Relaxed point defects in Rb3BiBr6 (Pnma)

Each is one defect in a periodic cell, named by the atoms that it adds and removes. Nearby atoms may have rearranged, and its site needn't be the most stable one. Unless it was free, the lattice is the bulk crystal's, which may come from another functional.

Rb in place of one Br atom (Bi16Br95Rb49, charge -4), relaxed in r2SCAN+rVV10:
160
Lattice="-13.1658 0 8.3971 -13.1658 0 -8.3971 0 -26.7087 0" pbc="T T T"
Rb -13.094 -22.499 -7.605
Rb -13.069 -17.383 -7.411
Br -14.747 -11.001 -7.325
Br -14.742 -1.83 -6.94
Br -11.809 -4.566 -6.143
Br -12.24 -25.462 -5.949
Br -16.153 -22.197 -5.847
Br -16.151 -17.915 -5.772
Rb -11.788 -10.718 -5.678
Br -12.778 -20.038 -5.237
Br -12.075 -15.194 -5.056
Rb -15.195 -14.137 -4.967
Rb -15.555 -8.853 -4.963
Rb -15.163 -4.398 -4.984
Rb -15.507 -25.468 -4.749
Br -17.584 -11.604 -4.729
Bi -11.143 -7.001 -4.676
Br -17.457 -1.641 -4.291
Bi -19.721 -26.694 -4.177
Bi -6.608 -26.686 -4.206
Br -8.866 -24.986 -4.143
Bi -15.381 -20.024 -3.998
Br -8.608 -15.253 -3.758
Rb -19.936 -9.136 -3.77
Rb -6.99 -4.327 -3.835
Rb -6.902 -9.137 -3.715
Rb -19.871 -4.193 -3.734
Rb -10.838 -1.119 -3.634
Rb -11.05 -22.321 -3.458
Br -14.009 -11.334 -3.383
Rb -11.05 -17.731 -3.306
Br -13.669 -6.735 -3.162
Br -17.863 -15.195 -2.973
Br -4.671 -15.072 -2.884
Rb -10.831 -12.821 -2.855
Br -10.283 -9.25 -2.865
Br -4.85 -20.053 -2.78
Br -18.007 -20.048 -2.83
Br -18.151 -24.93 -2.594
Br -5.027 -24.905 -2.634
Br -10.096 -4.115 -2.49
Br -14.11 -1.12 -2.391
Br -14.59 -22.231 -2.329
Br -14.624 -18.109 -2.151
Br -3.743 -8.562 -2.15
Br -3.716 -4.452 -1.956
Br -16.774 -4.432 -2.005
Br -16.987 -8.735 -1.901
Br -20.241 -12.034 -1.764
Br -20.635 -1.346 -1.78
Br -7.485 -1.23 -1.795
Br -7.245 -12.039 -1.703
Br -21.157 -22.26 -1.585
Br -8.003 -22.287 -1.558
Br -21.144 -18.06 -1.603
Br -7.957 -18.071 -1.579
Br -11.618 -24.752 -1.399
Rb -16.799 -12.271 -1.4
Br -7.118 -6.651 -1.354
Br -20.171 -6.594 -1.377
Rb -3.718 -12.073 -1.223
Br -11.496 -15.523 -0.982
Br -24.59 -20.074 -0.868
Br -11.4 -20.081 -0.879
Rb -13.191 -9.234 -0.925
Rb -13.087 -4.199 -0.917
Rb -4.283 -1.231 -0.56
Rb -17.392 -1.245 -0.532
Rb -17.68 -22.46 -0.439
Rb -4.527 -22.491 -0.437
Rb -17.841 -17.451 -0.437
Rb -4.586 -17.39 -0.415
Br -23.91 -11.473 -0.321
Bi -4.46 -6.638 -0.219
Bi -17.553 -6.538 -0.178
Br -24.063 -1.643 -0.124
Br -10.875 -1.496 0.045
Bi -0.003 -0.001 -0.003
Bi -13.159 -26.632 0.065
Br -2.28 -25.044 0.079
Br -15.573 -15.143 0.068
Bi -13.261 -13.388 0.094
Br -15.477 -24.992 0.187
Bi -21.926 -20.087 0.175
Bi -8.742 -20.088 0.194
Br -2.285 -14.969 0.184
Br -10.926 -11.662 0.267
Rb -21.299 -9.403 0.269
Rb -8.643 -9.271 0.329
Rb -8.619 -4.163 0.419
Rb -22.048 -25.473 0.512
Rb -21.914 -4.303 0.512
Rb -8.883 -25.393 0.566
Rb -13.118 -22.461 0.818
Br -14.884 -6.506 0.845
Br -1.79 -6.712 0.852
Rb -13.191 -17.517 0.981
Br -14.97 -11.254 1.075
Rb -22.537 -14.542 1.207
Br -19.295 -20.068 1.344
Br -6.098 -20.066 1.338
Rb -9.442 -14.591 1.344
Br -5.279 -8.734 1.484
Br -18.375 -4.333 1.507
Br -14.668 -1.835 1.482
Br -5.124 -4.472 1.607
Br -5.993 -14.794 1.66
Br -19.096 -14.745 1.744
Br -18.849 -25.305 1.789
Br -5.652 -25.309 1.797
Br -18.259 -8.438 1.76
Br -22.723 -22.251 1.921
Br -9.528 -22.236 1.98
Br -22.614 -18.087 2.054
Br -9.462 -18.123 2.086
Br -11.7 -8.493 2.125
Br -11.7 -4.357 2.319
Br -12.249 -25.372 2.54
Br -16.191 -22.157 2.595
Br -21.596 -6.915 2.581
Br -21.339 -1.7 2.572
Br -8.098 -1.722 2.611
Br -16.202 -17.95 2.657
Br -8.296 -6.619 2.777
Br -21.64 -11.656 2.867
Br -8.347 -11.595 2.875
Br -12.791 -20.059 3.219
Br -12.243 -15.398 3.332
Rb -15.294 -14.044 3.303
Rb -15.208 -8.867 3.26
Rb -15.386 -4.33 3.429
Rb -15.511 -25.455 3.713
Rb -19.625 -22.468 3.732
Rb -6.431 -22.482 3.729
Rb -19.503 -17.583 3.727
Rb -6.395 -17.592 3.691
Br -17.703 -11.493 3.777
Bi -10.899 -6.566 3.955
Bi -6.538 -13.399 4.142
Br -17.519 -1.653 4.128
Bi -19.714 -13.38 4.217
Br -8.835 -25.039 4.312
Bi -15.395 -20.019 4.453
Br -8.668 -15.157 4.665
Rb -10.849 -1.229 4.663
Rb -11.099 -12.588 4.868
Rb -11.057 -22.352 4.959
Br -14.148 -11.305 5.043
Rb -11.045 -17.752 5.121
Br -13.532 -6.52 5.161
Br -10.083 -8.653 5.744
Br -10.139 -4.44 5.831
Br -14.117 -1.219 5.939
Br -14.592 -22.249 6.084
Br -14.635 -18.098 6.32
Br -11.624 -24.834 6.95
Br -11.495 -15.351 7.269
Rb -13.169 -9.093 7.291
Rb -13.283 -4.2 7.625
Bi -13.139 -13.247 8.355

Rb in place of one Br atom (Bi16Br95Rb49, charge +1, atomic moments summing to 0.7 μB), relaxed in r2SCAN+rVV10:
160
Lattice="-13.1658 0 8.3971 -13.1658 0 -8.3971 0 -26.7087 0" pbc="T T T"
Rb -13.008 -22.483 -7.745
Rb -13.022 -17.492 -7.71
Br -14.897 -6.737 -7.277
Br -14.667 -11.132 -6.945
Br -14.745 -1.801 -6.917
Br -12.213 -25.426 -5.983
Br -16.124 -17.9 -5.963
Br -11.75 -4.582 -6.025
Br -16.097 -22.141 -5.931
Br -12.163 -14.249 -5.894
Br -12.747 -20.005 -5.392
Rb -11.813 -10.611 -5.34
Rb -15.496 -25.529 -4.779
Rb -15.804 -8.844 -4.79
Rb -15.163 -4.251 -4.807
Rb -15.412 -14.762 -4.461
Bi -11.054 -6.804 -4.468
Br -8.831 -24.988 -4.228
Br -8.736 -15.181 -4.225
Bi -19.734 -13.369 -4.197
Bi -6.56 -13.341 -4.159
Br -17.389 -11.773 -4.177
Br -17.499 -1.718 -4.207
Bi -15.346 -20.026 -4.15
Rb -19.928 -9.118 -3.671
Rb -6.86 -4.238 -3.673
Rb -11.099 -22.438 -3.638
Rb -11.017 -17.71 -3.561
Rb -6.77 -9.135 -3.587
Rb -19.919 -4.178 -3.626
Rb -10.806 -1.202 -3.628
Br -13.636 -6.837 -3.125
Br -17.968 -20.036 -2.989
Br -4.819 -20.029 -2.945
Rb -10.453 -12.672 -2.921
Br -18.167 -24.902 -2.675
Br -5.012 -24.898 -2.687
Br -10.332 -9.126 -2.672
Br -18.286 -15.181 -2.575
Br -5.01 -15.106 -2.64
Br -14.558 -17.849 -2.463
Br -13.834 -12.105 -2.48
Br -10.177 -4.461 -2.483
Br -14.104 -1.255 -2.458
Br -14.571 -22.088 -2.38
Br -3.612 -8.768 -1.886
Br -21.171 -22.082 -1.775
Br -8 -22.112 -1.761
Br -20.678 -12.007 -1.785
Br -16.765 -4.592 -1.849
Br -3.664 -4.56 -1.792
Br -20.691 -1.284 -1.795
Br -7.519 -1.281 -1.802
Br -7.972 -17.853 -1.664
Br -21.198 -17.825 -1.694
Br -16.878 -8.905 -1.672
Br -7.418 -12.086 -1.646
Br -11.592 -24.864 -1.515
Br -11.569 -15.372 -1.307
Br -7.002 -6.668 -1.259
Br -20.12 -6.636 -1.291
Br -11.387 -20.052 -1.143
Rb -13.239 -4.224 -0.783
Rb -17.412 -12.215 -0.589
Rb -13.319 -9.176 -0.642
Rb -17.411 -1.183 -0.596
Rb -4.246 -1.148 -0.61
Rb -17.696 -22.456 -0.53
Rb -4.535 -22.465 -0.525
Rb -17.668 -17.684 -0.547
Rb -4.512 -17.587 -0.529
Rb -4.26 -11.992 -0.411
Br -24.103 -11.406 -0.097
Bi -4.397 -6.686 -0.05
Br -24.09 -1.704 -0.055
Bi -13.166 -26.686 -0.019
Br -15.423 -24.972 0.047
Br -2.242 -24.982 0.031
Bi -21.968 -20.002 -0.022
Bi -8.759 -20.035 0.009
Br -15.446 -15.069 -0.02
Bi -0.038 -13.201 -0.011
Bi -17.541 -6.622 0.004
Br -10.921 -1.66 -0.021
Bi -13.165 -13.437 0.086
Br -2.249 -14.879 0.24
Br -10.889 -11.778 0.309
Rb -21.349 -9.295 0.338
Rb -8.743 -9.083 0.447
Rb -22.055 -14.563 0.537
Rb -21.835 -4.27 0.503
Rb -8.616 -4.185 0.468
Rb -22.081 -25.512 0.561
Rb -8.913 -25.51 0.56
Rb -13.005 -22.499 0.683
Rb -13.11 -17.68 0.687
Rb -8.866 -14.72 0.697
Br -14.902 -6.626 1.105
Br -19.362 -20.029 1.222
Br -6.153 -20.021 1.235
Br -14.726 -1.831 1.448
Br -14.753 -11.587 1.504
Br -5.319 -8.908 1.552
Br -18.35 -4.5 1.678
Br -18.799 -25.394 1.765
Br -5.632 -25.402 1.766
Br -9.518 -22.162 1.777
Br -22.71 -22.133 1.76
Br -22.744 -17.873 1.786
Br -18.809 -14.579 1.812
Br -18.272 -8.716 1.833
Br -5.106 -4.662 1.792
Br -9.568 -17.965 1.872
Br -5.627 -14.717 1.852
Br -11.721 -4.568 2.307
Br -12.226 -25.424 2.424
Br -11.763 -8.827 2.442
Br -16.116 -22.095 2.479
Br -16.157 -17.886 2.477
Br -12.323 -14.721 2.505
Br -8.016 -11.531 2.608
Br -21.314 -1.777 2.611
Br -8.153 -1.784 2.658
Br -21.574 -11.548 2.835
Br -21.587 -6.853 2.795
Br -8.348 -6.663 2.892
Br -12.755 -20.025 3.078
Rb -15.229 -9.026 3.527
Rb -15.508 -25.526 3.612
Rb -19.594 -22.493 3.583
Rb -6.413 -22.501 3.58
Rb -19.559 -17.603 3.603
Rb -6.494 -17.606 3.64
Rb -15.556 -14.569 3.637
Rb -15.289 -4.225 3.566
Bi -10.948 -6.613 4.073
Bi -19.754 -26.7 4.177
Bi -6.574 -26.7 4.189
Br -8.817 -24.986 4.184
Br -8.893 -14.97 4.236
Br -17.523 -11.619 4.199
Br -17.521 -1.718 4.208
Bi -15.364 -20.011 4.304
Rb -10.869 -11.974 4.539
Rb -11.062 -22.409 4.791
Rb -11.159 -17.549 4.831
Rb -10.833 -1.14 4.753
Br -13.584 -6.567 5.262
Br -14.14 -12.039 5.925
Br -10.21 -4.509 5.868
Br -14.119 -1.255 5.95
Br -14.597 -22.116 6.013
Br -14.616 -17.814 6.015
Br -10.153 -8.691 5.951
Br -11.594 -24.873 6.874
Br -11.653 -15.028 6.951
Br -11.427 -19.982 7.234
Rb -13.354 -9.021 7.468
Rb -13.333 -4.175 7.707
Bi -13.161 -26.689 8.384

Rb in place of one Br atom (Bi16Br95Rb49, charge -1, atomic moments summing to 0.7 μB), loosely relaxed in r2SCAN+rVV10:
160
Lattice="-13.1658 0 8.3971 -13.1658 0 -8.3971 0 -26.7087 0" pbc="T T T"
Rb -13.017 -22.488 -7.704
Rb -12.969 -17.388 -7.596
Br -14.764 -11.221 -6.971
Br -14.745 -1.815 -6.942
Br -11.826 -4.75 -6.18
Br -12.199 -25.454 -5.994
Br -16.115 -22.149 -5.879
Br -16.122 -17.891 -5.875
Br -12.771 -20.006 -5.354
Br -12.084 -14.71 -5.408
Rb -11.869 -10.837 -5.373
Rb -15.736 -8.842 -4.881
Rb -15.113 -4.32 -4.873
Rb -15.468 -25.525 -4.769
Bi -11.173 -7.129 -4.683
Rb -15.421 -14.603 -4.647
Bi -19.713 -26.684 -4.214
Br -8.84 -24.946 -4.194
Bi -19.708 -13.346 -4.156
Br -17.464 -1.686 -4.236
Bi -15.358 -20.024 -4.081
Br -8.619 -15.281 -4.068
Br -17.413 -11.699 -4.127
Rb -7.023 -4.273 -3.754
Rb -19.937 -9.101 -3.689
Rb -6.864 -9.139 -3.66
Rb -19.884 -4.18 -3.652
Rb -11.063 -22.356 -3.567
Rb -11.173 -17.56 -3.6
Rb -10.793 -1.111 -3.573
Br -13.717 -6.862 -3.159
Br -17.975 -20.039 -2.904
Br -4.8 -20.041 -2.859
Rb -10.443 -12.787 -2.924
Br -18.136 -24.883 -2.676
Br -5.012 -24.887 -2.679
Br -4.87 -15.091 -2.705
Br -10.351 -9.342 -2.716
Br -18.179 -15.153 -2.583
Br -13.833 -12.197 -2.455
Br -10.161 -4.178 -2.463
Br -14.562 -22.12 -2.359
Br -14.086 -1.204 -2.394
Br -14.601 -17.911 -2.33
Br -3.712 -8.677 -2.001
Br -16.768 -4.555 -1.902
Br -3.739 -4.529 -1.873
Br -20.671 -12.003 -1.76
Br -16.906 -8.869 -1.756
Br -20.66 -1.268 -1.824
Br -7.506 -1.207 -1.807
Br -21.176 -22.166 -1.704
Br -7.987 -22.139 -1.673
Br -21.177 -17.891 -1.682
Br -7.331 -12.12 -1.686
Br -7.933 -17.878 -1.627
Br -11.611 -24.792 -1.468
Br -7.107 -6.664 -1.32
Br -20.15 -6.627 -1.317
Br -24.577 -19.984 -1.091
Br -11.365 -19.973 -1.11
Br -11.475 -15.427 -1.15
Rb -3.995 -12.009 -0.862
Rb -13.142 -4.254 -0.863
Rb -13.298 -9.172 -0.769
Rb -17.391 -1.216 -0.585
Rb -4.259 -1.18 -0.612
Rb -17.714 -22.479 -0.478
Rb -4.536 -22.49 -0.465
Rb -17.695 -17.617 -0.459
Rb -4.507 -17.538 -0.472
Rb -17.438 -12.191 -0.54
Br -24.104 -11.451 -0.148
Bi -4.485 -6.656 -0.119
Bi -17.554 -6.62 -0.058
Br -24.082 -1.7 -0.141
Bi -13.162 -26.641 0.04
Bi -21.949 -20.03 0.025
Br -15.449 -24.954 0.094
Br -2.24 -24.996 0.056
Bi -8.744 -20.002 0.055
Br -15.426 -15.071 0.09
Bi -13.128 -13.445 0.104
Br -10.9 -1.536 0.122
Br -2.27 -14.96 0.188
Br -10.868 -11.785 0.304
Rb -21.488 -9.265 0.344
Rb -8.729 -9.112 0.395
Rb -8.627 -4.159 0.432
Rb -22.086 -25.499 0.549
Rb -8.887 -25.413 0.546
Rb -21.945 -4.345 0.561
Rb -13.028 -22.438 0.708
Rb -13.097 -17.652 0.788
Rb -8.819 -14.64 0.785
Rb -22.28 -14.538 0.78
Br -1.847 -6.716 1.001
Br -14.906 -6.616 1.024
Br -19.334 -20.045 1.265
Br -6.134 -20.013 1.284
Br -14.72 -11.514 1.384
Br -5.335 -8.862 1.529
Br -14.696 -1.812 1.485
Br -18.379 -4.483 1.624
Br -18.889 -14.673 1.746
Br -18.27 -8.705 1.747
Br -5.134 -4.57 1.711
Br -18.826 -25.328 1.757
Br -5.624 -25.344 1.758
Br -22.718 -22.148 1.81
Br -9.537 -22.123 1.838
Br -22.672 -17.947 1.865
Br -9.517 -17.945 1.92
Br -5.587 -14.697 1.885
Br -11.736 -8.686 2.273
Br -11.743 -4.468 2.334
Br -12.267 -25.323 2.486
Br -16.122 -22.08 2.515
Br -16.119 -17.857 2.582
Br -12.264 -14.701 2.561
Br -8.085 -1.759 2.623
Br -21.337 -1.711 2.561
Br -8.045 -11.542 2.652
Br -21.573 -6.917 2.716
Br -21.586 -11.654 2.795
Br -8.344 -6.631 2.846
Br -12.743 -20.023 3.14
Rb -15.178 -9.02 3.485
Rb -15.359 -4.285 3.504
Rb -15.534 -25.506 3.622
Rb -19.599 -22.473 3.645
Rb -6.432 -22.48 3.634
Rb -15.459 -14.352 3.632
Rb -19.49 -17.633 3.652
Rb -6.421 -17.576 3.684
Br -17.603 -11.572 3.948
Bi -10.944 -6.582 4.02
Bi -19.769 -26.682 4.168
Br -8.821 -24.998 4.183
Bi -19.708 -13.382 4.193
Br -17.552 -1.702 4.156
Br -8.827 -15.008 4.294
Bi -15.352 -20.014 4.374
Rb -10.858 -1.193 4.631
Rb -10.866 -12.05 4.662
Rb -11.062 -22.408 4.833
Rb -11.118 -17.568 4.877
Br -13.572 -6.57 5.236
Br -14.142 -11.608 5.436
Br -10.162 -8.701 5.845
Br -10.17 -4.496 5.84
Br -14.134 -1.234 5.923
Br -14.584 -22.162 6.039
Br -14.576 -17.917 6.141
Br -11.601 -24.863 6.888
Br -11.63 -15.07 6.926
Rb -13.308 -9.03 7.522
Rb -13.351 -4.191 7.655
Bi -13.233 -13.231 8.343
Bi -13.158 -0.002 8.366

Rb in place of one Bi atom (Bi15Br96Rb49, charge -2), relaxed in r2SCAN+rVV10:
160
Lattice="-13.1658 0 8.3971 -13.1658 0 -8.3971 0 -26.7087 0" pbc="T T T"
Rb -13.165 -0.001 -8.396
Rb -13.036 -22.623 -7.793
Rb -13.059 -17.582 -7.785
Br -14.942 -6.71 -7.224
Br -14.704 -11.544 -6.856
Br -15.048 -2.072 -6.888
Br -16.175 -17.865 -5.973
Br -12.23 -14.661 -5.982
Br -16.154 -22.042 -5.934
Br -11.741 -8.884 -5.921
Br -11.743 -4.679 -5.949
Br -12.259 -25.109 -5.584
Br -12.789 -20.019 -5.433
Rb -15.554 -25.762 -5.096
Rb -15.241 -9.084 -4.774
Rb -15.473 -14.616 -4.692
Rb -15.307 -4.358 -4.722
Bi -15.38 -19.989 -4.156
Br -8.86 -15.021 -4.241
Bi -6.583 -13.355 -4.199
Br -17.467 -11.692 -4.152
Bi -10.963 -6.709 -4.213
Br -8.782 -24.958 -4.1
Br -17.589 -1.812 -4.099
Rb -11.21 -22.501 -3.7
Rb -11.121 -17.635 -3.652
Rb -10.845 -12.12 -3.678
Rb -10.958 -1.023 -3.719
Rb -6.693 -9.15 -3.555
Rb -19.85 -9.143 -3.588
Rb -19.987 -4.195 -3.5
Rb -6.75 -4.212 -3.51
Br -18 -19.987 -3
Br -4.833 -19.984 -3.044
Br -13.57 -6.733 -2.969
Br -18.035 -24.891 -2.804
Br -4.957 -24.84 -2.822
Br -18.207 -15.164 -2.664
Br -5.037 -15.174 -2.674
Br -14.583 -17.745 -2.502
Br -14.094 -12.046 -2.416
Br -10.187 -8.874 -2.412
Br -10.211 -4.603 -2.421
Br -14.17 -1.243 -2.42
Br -14.64 -21.997 -2.311
Br -21.103 -21.981 -1.866
Br -8.022 -22.029 -1.861
Br -8.024 -17.804 -1.751
Br -20.683 -12.058 -1.78
Br -7.513 -12.076 -1.771
Br -16.746 -8.824 -1.766
Br -3.606 -8.836 -1.778
Br -3.704 -4.632 -1.773
Br -21.171 -17.77 -1.713
Br -16.819 -4.576 -1.688
Br -7.423 -1.264 -1.718
Br -20.652 -1.184 -1.732
Br -11.621 -15.165 -1.544
Br -11.572 -24.839 -1.423
Br -11.427 -20.02 -1.214
Br -20.123 -6.734 -1.189
Br -7.025 -6.721 -1.185
Rb -4.03 -1.046 -0.799
Rb -13.329 -4.206 -0.683
Rb -17.741 -22.496 -0.569
Rb -4.604 -22.407 -0.599
Rb -17.65 -17.616 -0.58
Rb -4.503 -17.627 -0.582
Rb -13.267 -9.144 -0.59
Rb -17.402 -1.094 -0.611
Rb -17.43 -12.096 -0.512
Rb -4.264 -12.1 -0.503
Bi -8.803 -19.996 -0.08
Br -10.924 -1.73 -0.136
Br -2.478 -24.773 -0.009
Bi -21.928 -19.997 -0.046
Br -15.451 -15.001 0.029
Br -2.276 -15.021 0.036
Bi -13.166 -13.355 -0.001
Bi 0 -13.355 0
Br -24.055 -11.688 -0.035
Br -10.881 -11.708 -0.031
Bi -4.404 -6.712 0.043
Br -23.85 -1.936 0.005
Bi -13.163 0.001 -0.001
Br -15.403 -24.977 0.135
Bi -17.528 -6.713 0.078
Rb -22.067 -14.609 0.503
Rb -8.903 -14.614 0.512
Rb -8.927 -25.612 0.609
Rb -13.065 -17.565 0.589
Rb -21.828 -9.081 0.581
Rb -8.682 -9.093 0.579
Rb -21.728 -4.303 0.598
Rb -8.59 -4.214 0.569
Rb -13.001 -22.501 0.681
Rb -22.304 -25.659 0.796
Br -19.307 -19.987 1.182
Br -6.208 -19.975 1.186
Br -14.903 -6.688 1.212
Br -14.755 -1.868 1.422
Br -14.711 -11.545 1.543
Br -5.678 -25.519 1.728
Br -18.909 -25.438 1.709
Br -9.511 -22.133 1.686
Br -18.307 -8.905 1.749
Br -5.16 -8.939 1.71
Br -22.629 -22.077 1.768
Br -22.724 -17.874 1.776
Br -9.584 -17.885 1.764
Br -5.649 -14.652 1.778
Br -18.819 -14.634 1.769
Br -18.31 -4.681 1.859
Br -5.228 -4.728 1.862
Br -11.691 -4.713 2.309
Br -12.159 -25.463 2.419
Br -16.12 -22.104 2.419
Br -16.145 -17.835 2.411
Br -12.237 -14.665 2.415
Br -11.749 -8.965 2.501
Br -21.295 -11.535 2.672
Br -8.125 -11.545 2.662
Br -21.373 -1.866 2.816
Br -8.294 -1.816 2.802
Br -12.761 -19.976 2.969
Br -21.498 -6.725 3.044
Br -8.33 -6.722 2.998
Rb -19.581 -22.494 3.508
Rb -6.344 -22.512 3.498
Rb -19.638 -17.559 3.554
Rb -6.482 -17.567 3.585
Rb -15.369 -25.682 3.721
Rb -15.486 -14.59 3.677
Rb -15.211 -9.073 3.65
Rb -15.121 -4.206 3.698
Br -8.741 -24.896 4.097
Br -17.549 -1.748 4.095
Bi -15.368 -19.999 4.212
Br -8.864 -15.017 4.151
Bi -6.583 -13.355 4.198
Br -17.471 -11.689 4.239
Bi -10.951 -6.72 4.155
Bi -19.748 0.002 4.194
Bi -6.582 0.001 4.197
Rb -11.021 -22.35 4.721
Rb -10.858 -12.094 4.692
Rb -11.091 -17.622 4.77
Rb -10.778 -0.945 5.093
Br -13.542 -6.689 5.431
Br -14.074 -1.598 5.584
Br -14.587 -22.03 5.947
Br -14.591 -17.823 5.919
Br -10.176 -4.666 5.931
Br -14.101 -12.051 5.983
Br -10.156 -8.844 5.972
Br -11.287 -24.638 6.884
Br -11.627 -15.165 6.857
Br -11.39 -19.997 7.221
Rb -13.272 -9.128 7.783
Rb -13.294 -4.084 7.791

Rb in place of one Bi atom (Bi15Br96Rb49, charge -1, atomic moments summing to 0.7 μB), relaxed in r2SCAN+rVV10:
160
Lattice="-13.1658 0 8.3971 -13.1658 0 -8.3971 0 -26.7087 0" pbc="T T T"
Rb -12.999 -22.617 -7.802
Rb -13.048 -17.577 -7.787
Br -14.939 -6.704 -7.21
Br -14.713 -11.546 -6.862
Br -14.999 -2 -6.782
Br -16.153 -17.892 -5.978
Br -12.229 -14.66 -5.982
Br -11.706 -4.621 -5.998
Br -16.143 -22.086 -5.942
Br -11.733 -8.854 -5.925
Br -12.195 -25.128 -5.627
Br -12.777 -20.037 -5.445
Rb -15.438 -25.703 -4.833
Rb -15.22 -9.102 -4.755
Rb -15.481 -14.602 -4.721
Rb -15.336 -4.379 -4.713
Bi -15.363 -20.005 -4.167
Br -8.853 -15.032 -4.243
Bi -6.582 -13.355 -4.2
Br -17.474 -11.682 -4.156
Bi -10.963 -6.693 -4.224
Br -8.769 -24.952 -4.067
Br -17.604 -1.785 -3.99
Rb -11.182 -22.493 -3.7
Rb -11.121 -17.631 -3.658
Rb -10.845 -12.128 -3.664
Rb -10.904 -1.043 -3.651
Rb -19.861 -9.148 -3.58
Rb -6.69 -9.161 -3.547
Rb -20.006 -4.22 -3.525
Rb -6.757 -4.22 -3.529
Br -4.838 -19.964 -3.06
Br -17.984 -19.992 -3.004
Br -13.565 -6.706 -2.977
Br -4.952 -24.879 -2.766
Br -18.137 -24.927 -2.707
Br -18.198 -15.167 -2.673
Br -5.03 -15.174 -2.683
Br -14.577 -17.803 -2.486
Br -14.623 -22.071 -2.367
Br -14.104 -12.046 -2.413
Br -10.207 -8.817 -2.412
Br -10.215 -4.557 -2.442
Br -14.138 -1.289 -2.407
Br -21.106 -22.024 -1.852
Br -7.989 -22.061 -1.831
Br -8.019 -17.83 -1.754
Br -20.683 -12.06 -1.778
Br -7.521 -12.074 -1.772
Br -16.755 -8.808 -1.762
Br -3.609 -8.821 -1.763
Br -3.692 -4.63 -1.77
Br -20.862 -1.136 -1.827
Br -21.171 -17.798 -1.732
Br -16.831 -4.553 -1.685
Br -7.422 -1.287 -1.727
Br -11.615 -15.159 -1.547
Br -11.584 -24.854 -1.449
Br -11.408 -20.035 -1.221
Br -20.135 -6.725 -1.197
Br -7.014 -6.715 -1.186
Rb -4.03 -1.21 -0.79
Rb -13.314 -4.213 -0.654
Rb -17.709 -22.453 -0.567
Rb -4.568 -22.34 -0.635
Rb -17.658 -17.611 -0.578
Rb -4.517 -17.608 -0.571
Rb -13.293 -9.138 -0.591
Rb -17.419 -12.121 -0.529
Rb -4.261 -12.118 -0.518
Rb -17.498 -1.166 -0.479
Bi -21.927 -19.99 -0.059
Bi -8.79 -19.999 -0.076
Br -23.72 -1.842 -0.138
Br -10.903 -1.698 -0.06
Br -15.433 -15.029 0.034
Br -2.268 -15.034 0.028
Bi -13.165 -13.355 -0.001
Bi 0.001 -13.355 0
Br -24.063 -11.675 -0.029
Br -10.897 -11.68 -0.035
Bi -13.165 0.001 0
Rb 0.001 -0.001 0
Br -15.427 -25.009 0.06
Br -2.609 -24.866 0.135
Bi -17.541 -6.71 0.074
Bi -4.404 -6.718 0.057
Rb -8.833 -25.542 0.478
Rb -22.069 -14.592 0.516
Rb -8.911 -14.59 0.526
Rb -13.038 -17.571 0.588
Rb -21.814 -9.1 0.569
Rb -8.672 -9.097 0.576
Rb -21.764 -4.369 0.634
Rb -8.622 -4.256 0.565
Rb -13.017 -22.494 0.652
Rb -22.3 -25.496 0.785
Br -19.317 -19.993 1.184
Br -6.196 -19.983 1.195
Br -14.923 -6.674 1.219
Br -14.746 -1.853 1.448
Br -14.715 -11.55 1.545
Br -18.909 -25.419 1.723
Br -9.5 -22.155 1.683
Br -5.161 -8.911 1.73
Br -5.468 -25.571 1.824
Br -22.639 -22.077 1.768
Br -22.723 -17.888 1.762
Br -9.576 -17.902 1.761
Br -5.648 -14.651 1.775
Br -18.81 -14.635 1.77
Br -18.312 -8.878 1.753
Br -18.342 -4.648 1.83
Br -5.226 -4.685 1.851
Br -12.192 -25.417 2.407
Br -16.117 -22.15 2.44
Br -16.124 -17.891 2.41
Br -12.226 -14.664 2.411
Br -11.708 -4.638 2.365
Br -11.754 -8.905 2.483
Br -21.302 -11.535 2.681
Br -8.133 -11.543 2.671
Br -8.192 -1.78 2.704
Br -21.379 -1.828 2.763
Br -12.766 -20.002 2.975
Br -8.347 -6.716 3.003
Br -21.493 -6.745 3.059
Rb -19.575 -22.487 3.527
Rb -6.325 -22.487 3.524
Rb -19.642 -17.548 3.545
Rb -6.47 -17.561 3.579
Rb -15.425 -25.664 3.652
Rb -15.485 -14.583 3.664
Rb -15.21 -9.077 3.656
Rb -15.15 -4.215 3.698
Br -8.726 -24.923 3.989
Br -17.562 -1.755 4.064
Bi -15.368 -20.015 4.222
Br -8.856 -15.027 4.153
Bi -6.582 -13.355 4.197
Br -17.478 -11.678 4.24
Bi -10.969 -6.704 4.165
Bi -19.748 0.001 4.196
Bi -6.582 0.001 4.197
Rb -10.995 -22.329 4.711
Rb -10.849 -12.109 4.72
Rb -11.111 -17.607 4.754
Rb -10.892 -1.005 4.831
Br -13.554 -6.672 5.443
Br -14.135 -1.58 5.625
Br -14.598 -17.854 5.923
Br -10.189 -4.622 5.94
Br -14.625 -22.087 5.996
Br -14.102 -12.051 5.981
Br -10.179 -8.817 5.976
Br -11.334 -24.708 6.78
Br -11.618 -15.164 6.861
Br -11.393 -20.005 7.209
Rb -13.283 -9.132 7.785
Rb -13.332 -4.091 7.8
